Relaxed structures from a DFT study of SiI3CH2CHCH2 adsorbed on Ni/Si-terminated NiSi(111)

They can include metastable forms and reference structures, such as a clean host or a free molecule. Learned potentials proposed many of the starting structures, and made any amorphous part.

A slab (C3H5I3Ni42Si49), relaxed in rev-vdW-DF2 with the first 51 atoms held:
102
Lattice="12.2077 0 0 -3.6401 9.4845 0 0 0 27.5" pbc="T T F"
Si 10.925 0.632 6
Si 5.643 3.794 6
Si 0.36 6.955 6
Ni 10.224 2.833 6.214
Ni 4.942 5.995 6.214
Ni -0.341 9.156 6.214
Si 5.426 0.475 6.349
Si 0.144 3.637 6.349
Si 7.069 6.798 6.349
Si 1.746 1.488 6.425
Si 8.671 4.65 6.425
Si 3.389 7.811 6.425
Ni 3.874 2.291 6.56
Ni -1.409 5.453 6.56
Ni 5.516 8.614 6.56
Si 8.455 1.331 6.774
Si 3.172 4.492 6.774
Si -2.11 7.654 6.774
Ni 6.365 2.25 7.511
Ni 1.083 5.412 7.511
Ni 8.008 8.573 7.511
Ni -0.119 1.743 7.78
Ni 6.806 4.905 7.78
Ni 1.523 8.066 7.78
Si 9.998 2.662 8.517
Si 4.716 5.824 8.517
Si -0.567 8.985 8.517
Ni 2.372 1.702 8.731
Ni 9.297 4.863 8.731
Ni 4.015 8.025 8.731
Si 6.102 0.357 8.942
Si 4.499 2.505 8.866
Si 0.82 3.518 8.942
Si -0.783 5.667 8.866
Si 7.745 6.68 8.942
Si 6.142 8.828 8.866
Ni 8.229 1.16 9.077
Ni 2.947 4.321 9.077
Ni -2.336 7.483 9.077
Si 0.603 0.2 9.291
Si 7.528 3.361 9.291
Si 2.246 6.522 9.291
Ni 10.721 1.119 10.028
Ni 5.438 4.28 10.028
Ni 0.156 7.441 10.028
Ni 4.236 0.612 10.296
Ni -1.046 3.773 10.296
Ni 5.879 6.934 10.296
Si 2.147 1.531 11.033
Si 9.072 4.692 11.033
Si 3.789 7.854 11.033
Ni 6.733 0.562 11.203
Ni 1.46 3.726 11.202
Ni 8.354 6.887 11.274
Si 8.859 1.36 11.42
Si 3.592 4.511 11.418
Si -1.703 7.657 11.425
Si 6.817 8.71 11.434
Si 5.19 2.362 11.481
Si -0.104 5.528 11.494
Ni 0.398 0.01 11.579
Ni 7.324 3.175 11.59
Ni 2.025 6.331 11.574
Si -0.295 2.238 11.767
Si 6.59 5.387 11.765
Si 1.339 8.554 11.793
Ni -0.776 9.46 12.538
Ni 9.723 3.106 12.639
Ni 4.443 6.309 12.569
Ni 3.305 2.612 12.834
Ni 4.948 8.964 12.823
Ni -1.999 5.747 12.867
Si 6.566 0.317 13.588
Si 1.313 3.483 13.598
Ni 5.763 2.574 13.696
Ni 0.435 5.7 13.728
Si 8.178 6.521 13.672
Ni 7.431 8.812 13.653
Ni -0.405 1.842 13.938
Ni 6.302 5.105 13.943
Si 0.979 0.012 13.953
Si 2.554 6.416 13.951
Si -1.057 7.559 14.018
Ni 1.135 8.219 13.985
Si 9.637 1.131 14.07
Si 7.867 3.506 14.055
Si 4.157 4.393 14.055
Si 5.84 7.312 14.135
Si 4.24 0.947 14.226
Si -1.025 4.036 14.222
H 7.894 0.96 15.786
C 8.837 1.536 15.802
C 8.455 3.018 15.824
H 9.338 3.64 16.071
H 7.667 3.243 16.563
H 10.621 0.549 16.694
C 9.705 1.09 17
I 4.97 7.184 16.953
H 10.041 1.955 17.598
Si 5.138 9.417 18.15
I 6.492 0.734 18.575
I 6.367 9.032 20.241

A slab (C3H5I3Ni42Si49), relaxed in rev-vdW-DF2 with the first 51 atoms held:
102
Lattice="12.2077 0 0 -3.6401 9.4845 0 0 0 27.5" pbc="T T F"
Si 10.925 0.632 6
Si 5.643 3.794 6
Si 0.36 6.955 6
Ni 10.224 2.833 6.214
Ni 4.942 5.995 6.214
Ni -0.341 9.156 6.214
Si 5.426 0.475 6.349
Si 0.144 3.637 6.349
Si 7.069 6.798 6.349
Si 1.746 1.488 6.425
Si 8.671 4.65 6.425
Si 3.389 7.811 6.425
Ni 3.874 2.291 6.56
Ni -1.409 5.453 6.56
Ni 5.516 8.614 6.56
Si 8.455 1.331 6.774
Si 3.172 4.492 6.774
Si -2.11 7.654 6.774
Ni 6.365 2.25 7.511
Ni 1.083 5.412 7.511
Ni 8.008 8.573 7.511
Ni -0.119 1.743 7.78
Ni 6.806 4.905 7.78
Ni 1.523 8.066 7.78
Si 9.998 2.662 8.517
Si 4.716 5.824 8.517
Si -0.567 8.985 8.517
Ni 2.372 1.702 8.731
Ni 9.297 4.863 8.731
Ni 4.015 8.025 8.731
Si 6.102 0.357 8.942
Si 4.499 2.505 8.866
Si 0.82 3.518 8.942
Si -0.783 5.667 8.866
Si 7.745 6.68 8.942
Si 6.142 8.828 8.866
Ni 8.229 1.16 9.077
Ni 2.947 4.321 9.077
Ni -2.336 7.483 9.077
Si 0.603 0.2 9.291
Si 7.528 3.361 9.291
Si 2.246 6.522 9.291
Ni 10.721 1.119 10.028
Ni 5.438 4.28 10.028
Ni 0.156 7.441 10.028
Ni 4.236 0.612 10.296
Ni -1.046 3.773 10.296
Ni 5.879 6.934 10.296
Si 2.147 1.531 11.033
Si 9.072 4.692 11.033
Si 3.789 7.854 11.033
Ni 6.717 0.574 11.239
Ni 8.378 6.881 11.231
Ni 1.426 3.727 11.273
Si 8.846 1.365 11.386
Si 3.572 4.494 11.415
Si -1.692 7.679 11.417
Si 5.185 2.373 11.506
Si -0.106 5.541 11.469
Si 6.83 8.693 11.453
Ni 0.396 0.008 11.571
Ni 7.325 3.192 11.586
Ni 2.026 6.333 11.591
Si -0.314 2.223 11.775
Si 6.595 5.396 11.775
Si 1.342 8.557 11.793
Ni 4.471 6.286 12.536
Ni 9.718 3.127 12.636
Ni -0.778 9.469 12.557
Ni -1.999 5.77 12.816
Ni 4.944 8.877 12.803
Ni 3.297 2.614 12.879
Si 8.183 6.553 13.619
Si 6.642 0.343 13.668
Ni 5.827 2.562 13.732
Si 1.223 3.436 13.687
Ni 0.429 5.667 13.703
Ni 7.416 8.79 13.668
Si 9.578 1.113 13.848
Si 0.959 0.021 13.94
Ni 6.365 5.068 13.945
Ni -0.485 1.832 13.95
Si 4.203 4.399 14.038
Si 2.569 6.359 13.952
Si -1.03 7.541 14.009
Ni 1.175 8.2 13.984
Si 4.281 0.932 14.199
Si 7.942 3.436 14.165
Si -1.18 4.114 14.296
Si 5.823 7.244 14.255
C 8.787 3.42 15.95
C 10.095 4.231 15.976
H 9.069 2.358 16.083
H 9.878 5.306 16.103
H 7.108 4.608 16.745
H -1.474 3.917 16.819
C 7.818 3.827 17.078
I 7.533 0.184 17.264
I 4.351 2.631 17.439
Si 6.785 2.459 17.901
H 8.386 4.253 17.924
I 7.037 2.68 20.347

A slab (C3H5I3Ni42Si49), relaxed in rev-vdW-DF2 with the first 51 atoms held:
102
Lattice="12.2077 0 0 -3.6401 9.4845 0 0 0 27.5" pbc="T T F"
Si 10.925 0.632 6
Si 5.643 3.794 6
Si 0.36 6.955 6
Ni 10.224 2.833 6.214
Ni 4.942 5.995 6.214
Ni -0.341 9.156 6.214
Si 5.426 0.475 6.349
Si 0.144 3.637 6.349
Si 7.069 6.798 6.349
Si 1.746 1.488 6.425
Si 8.671 4.65 6.425
Si 3.389 7.811 6.425
Ni 3.874 2.291 6.56
Ni -1.409 5.453 6.56
Ni 5.516 8.614 6.56
Si 8.455 1.331 6.774
Si 3.172 4.492 6.774
Si -2.11 7.654 6.774
Ni 6.365 2.25 7.511
Ni 1.083 5.412 7.511
Ni 8.008 8.573 7.511
Ni -0.119 1.743 7.78
Ni 6.806 4.905 7.78
Ni 1.523 8.066 7.78
Si 9.998 2.662 8.517
Si 4.716 5.824 8.517
Si -0.567 8.985 8.517
Ni 2.372 1.702 8.731
Ni 9.297 4.863 8.731
Ni 4.015 8.025 8.731
Si 6.102 0.357 8.942
Si 4.499 2.505 8.866
Si 0.82 3.518 8.942
Si -0.783 5.667 8.866
Si 7.745 6.68 8.942
Si 6.142 8.828 8.866
Ni 8.229 1.16 9.077
Ni 2.947 4.321 9.077
Ni -2.336 7.483 9.077
Si 0.603 0.2 9.291
Si 7.528 3.361 9.291
Si 2.246 6.522 9.291
Ni 10.721 1.119 10.028
Ni 5.438 4.28 10.028
Ni 0.156 7.441 10.028
Ni 4.236 0.612 10.296
Ni -1.046 3.773 10.296
Ni 5.879 6.934 10.296
Si 2.147 1.531 11.033
Si 9.072 4.692 11.033
Si 3.789 7.854 11.033
Ni 1.459 3.721 11.213
Ni 8.364 6.895 11.237
Ni 6.708 0.563 11.268
Si 8.855 1.327 11.42
Si 3.592 4.518 11.42
Si -1.711 7.678 11.4
Si 5.17 2.378 11.472
Si -0.096 5.528 11.463
Si 6.83 8.692 11.517
Ni 0.401 0.03 11.594
Ni 7.306 3.169 11.584
Ni 2.037 6.326 11.57
Si -0.318 2.236 11.768
Si 6.617 5.393 11.793
Si 1.328 8.542 11.768
Ni 9.747 3.124 12.532
Ni 4.501 6.31 12.561
Ni -0.818 9.452 12.592
Ni 3.277 2.615 12.837
Ni -1.986 5.73 12.807
Ni 4.937 8.934 12.881
Si 1.261 3.442 13.594
Si 8.257 6.644 13.645
Si 6.508 0.277 13.677
Ni 5.71 2.508 13.703
Ni 0.453 5.661 13.689
Ni 7.464 8.877 13.754
Ni -0.546 1.882 13.921
Si 7.85 3.186 13.941
Si 2.584 6.331 13.938
Si -1.068 7.491 13.928
Ni 1.144 8.148 13.932
Si 4.242 4.388 14.018
Ni 6.453 5.035 13.987
Si 1.062 0.192 14.141
Si 9.492 1.227 14.054
Si -1.094 4.066 14.219
Si 5.908 7.256 14.229
Si 4.108 0.944 14.269
C 1.793 0.655 15.936
C 3.32 0.793 16.016
H 1.347 1.655 16.078
H 0.135 9.406 16.515
H 3.614 1.681 16.6
H 8.747 8.796 16.592
C -2.471 9.159 16.939
H -1.84 8.264 17.078
I -0.684 2.365 18.256
Si 0.776 0.406 18.632
I 2.796 1.119 19.844
I 8.14 8.189 19.939

A slab (C3H5I3Ni42Si49), relaxed in rev-vdW-DF2 with the first 51 atoms held:
102
Lattice="12.2077 0 0 -3.6401 9.4845 0 0 0 27.5" pbc="T T F"
Si 10.925 0.632 6
Si 5.643 3.794 6
Si 0.36 6.955 6
Ni 10.224 2.833 6.214
Ni 4.942 5.995 6.214
Ni -0.341 9.156 6.214
Si 5.426 0.475 6.349
Si 0.144 3.637 6.349
Si 7.069 6.798 6.349
Si 1.746 1.488 6.425
Si 8.671 4.65 6.425
Si 3.389 7.811 6.425
Ni 3.874 2.291 6.56
Ni -1.409 5.453 6.56
Ni 5.516 8.614 6.56
Si 8.455 1.331 6.774
Si 3.172 4.492 6.774
Si -2.11 7.654 6.774
Ni 6.365 2.25 7.511
Ni 1.083 5.412 7.511
Ni 8.008 8.573 7.511
Ni -0.119 1.743 7.78
Ni 6.806 4.905 7.78
Ni 1.523 8.066 7.78
Si 9.998 2.662 8.517
Si 4.716 5.824 8.517
Si -0.567 8.985 8.517
Ni 2.372 1.702 8.731
Ni 9.297 4.863 8.731
Ni 4.015 8.025 8.731
Si 6.102 0.357 8.942
Si 4.499 2.505 8.866
Si 0.82 3.518 8.942
Si -0.783 5.667 8.866
Si 7.745 6.68 8.942
Si 6.142 8.828 8.866
Ni 8.229 1.16 9.077
Ni 2.947 4.321 9.077
Ni -2.336 7.483 9.077
Si 0.603 0.2 9.291
Si 7.528 3.361 9.291
Si 2.246 6.522 9.291
Ni 10.721 1.119 10.028
Ni 5.438 4.28 10.028
Ni 0.156 7.441 10.028
Ni 4.236 0.612 10.296
Ni -1.046 3.773 10.296
Ni 5.879 6.934 10.296
Si 2.147 1.531 11.033
Si 9.072 4.692 11.033
Si 3.789 7.854 11.033
Ni 6.719 0.571 11.232
Ni 8.374 6.881 11.24
Ni 1.428 3.729 11.267
Si 8.843 1.366 11.382
Si 3.574 4.493 11.418
Si -1.693 7.678 11.418
Si 6.828 8.697 11.448
Si 5.184 2.369 11.517
Si -0.105 5.54 11.469
Ni 0.399 0.007 11.571
Ni 7.322 3.19 11.591
Ni 2.025 6.335 11.591
Si -0.305 2.224 11.768
Si 6.589 5.395 11.778
Si 1.343 8.559 11.794
Ni 4.466 6.287 12.539
Ni 9.727 3.124 12.624
Ni -0.772 9.47 12.555
Ni -1.999 5.764 12.82
Ni 4.94 8.881 12.806
Ni 3.293 2.614 12.879
Si 8.184 6.539 13.626
Si 6.636 0.357 13.66
Ni 5.817 2.576 13.748
Si 1.226 3.441 13.681
Ni 0.428 5.669 13.701
Ni 7.431 8.781 13.657
Si 9.601 1.102 13.831
Si 0.972 0.021 13.939
Ni -0.474 1.827 13.942
Ni 6.346 5.08 13.952
Si 2.566 6.361 13.955
Si -1.027 7.541 14.004
Ni 1.178 8.204 13.984
Si 7.95 3.489 14.124
Si 4.188 4.4 14.051
Si 4.276 0.938 14.222
Si 5.825 7.256 14.241
Si -1.169 4.106 14.294
C 8.799 3.399 15.907
H 9.064 2.321 15.955
C 10.112 4.186 15.977
H 9.907 5.259 16.144
H 6.745 3.736 16.647
H -1.457 3.836 16.805
C 7.786 3.714 17.023
I 7.231 0.222 17.353
H 7.972 4.7 17.482
Si 7.775 2.414 18.383
I 9.984 2.225 19.456
I 6.055 2.982 20.044

A slab (C3H5I3Ni42Si49), relaxed in rev-vdW-DF2 with the first 51 atoms held:
102
Lattice="12.2077 0 0 -3.6401 9.4845 0 0 0 27.5" pbc="T T F"
Si 10.925 0.632 6
Si 5.643 3.794 6
Si 0.36 6.955 6
Ni 10.224 2.833 6.214
Ni 4.942 5.995 6.214
Ni -0.341 9.156 6.214
Si 5.426 0.475 6.349
Si 0.144 3.637 6.349
Si 7.069 6.798 6.349
Si 1.746 1.488 6.425
Si 8.671 4.65 6.425
Si 3.389 7.811 6.425
Ni 3.874 2.291 6.56
Ni -1.409 5.453 6.56
Ni 5.516 8.614 6.56
Si 8.455 1.331 6.774
Si 3.172 4.492 6.774
Si -2.11 7.654 6.774
Ni 6.365 2.25 7.511
Ni 1.083 5.412 7.511
Ni 8.008 8.573 7.511
Ni -0.119 1.743 7.78
Ni 6.806 4.905 7.78
Ni 1.523 8.066 7.78
Si 9.998 2.662 8.517
Si 4.716 5.824 8.517
Si -0.567 8.985 8.517
Ni 2.372 1.702 8.731
Ni 9.297 4.863 8.731
Ni 4.015 8.025 8.731
Si 6.102 0.357 8.942
Si 4.499 2.505 8.866
Si 0.82 3.518 8.942
Si -0.783 5.667 8.866
Si 7.745 6.68 8.942
Si 6.142 8.828 8.866
Ni 8.229 1.16 9.077
Ni 2.947 4.321 9.077
Ni -2.336 7.483 9.077
Si 0.603 0.2 9.291
Si 7.528 3.361 9.291
Si 2.246 6.522 9.291
Ni 10.721 1.119 10.028
Ni 5.438 4.28 10.028
Ni 0.156 7.441 10.028
Ni 4.236 0.612 10.296
Ni -1.046 3.773 10.296
Ni 5.879 6.934 10.296
Si 2.147 1.531 11.033
Si 9.072 4.692 11.033
Si 3.789 7.854 11.033
Ni 6.734 0.565 11.207
Ni 1.456 3.729 11.204
Ni 8.366 6.879 11.238
Si 8.86 1.353 11.422
Si 3.589 4.514 11.412
Si -1.701 7.663 11.42
Si 5.191 2.364 11.474
Si -0.102 5.536 11.483
Si 6.819 8.694 11.46
Ni 0.399 0.007 11.575
Ni 7.323 3.177 11.585
Ni 2.028 6.336 11.578
Si -0.294 2.233 11.76
Si 6.588 5.395 11.779
Si 1.342 8.559 11.795
Ni -0.78 9.46 12.542
Ni 4.457 6.314 12.556
Ni 9.707 3.099 12.655
Ni 3.306 2.608 12.826
Ni 4.948 8.96 12.845
Ni -1.999 5.759 12.851
Si 6.581 0.344 13.605
Si 1.324 3.472 13.608
Si 8.171 6.557 13.634
Ni 5.751 2.579 13.689
Ni 0.445 5.699 13.717
Ni 7.414 8.826 13.674
Ni -0.406 1.836 13.926
Si 7.85 3.479 14.049
Si 4.164 4.398 14.034
Ni 6.313 5.121 13.958
Si 2.57 6.413 13.952
Si -1.054 7.557 14.023
Ni 1.144 8.216 13.984
Si -2.671 9.479 13.959
Si 9.619 1.132 14.114
Si 4.24 0.942 14.22
Si -1.012 4.035 14.156
Si 5.825 7.318 14.215
C 8.944 1.587 15.866
C 8.326 2.999 15.885
H 9.218 5.029 16.032
H 8.206 0.824 16.159
H 7.319 2.946 16.34
H 9.79 1.504 16.57
C 9.16 4.077 16.599
H 10.198 3.746 16.777
I 6.177 5.453 17.91
Si 8.469 4.599 18.27
I -2.312 6.394 19.159
I 8.393 2.67 19.793
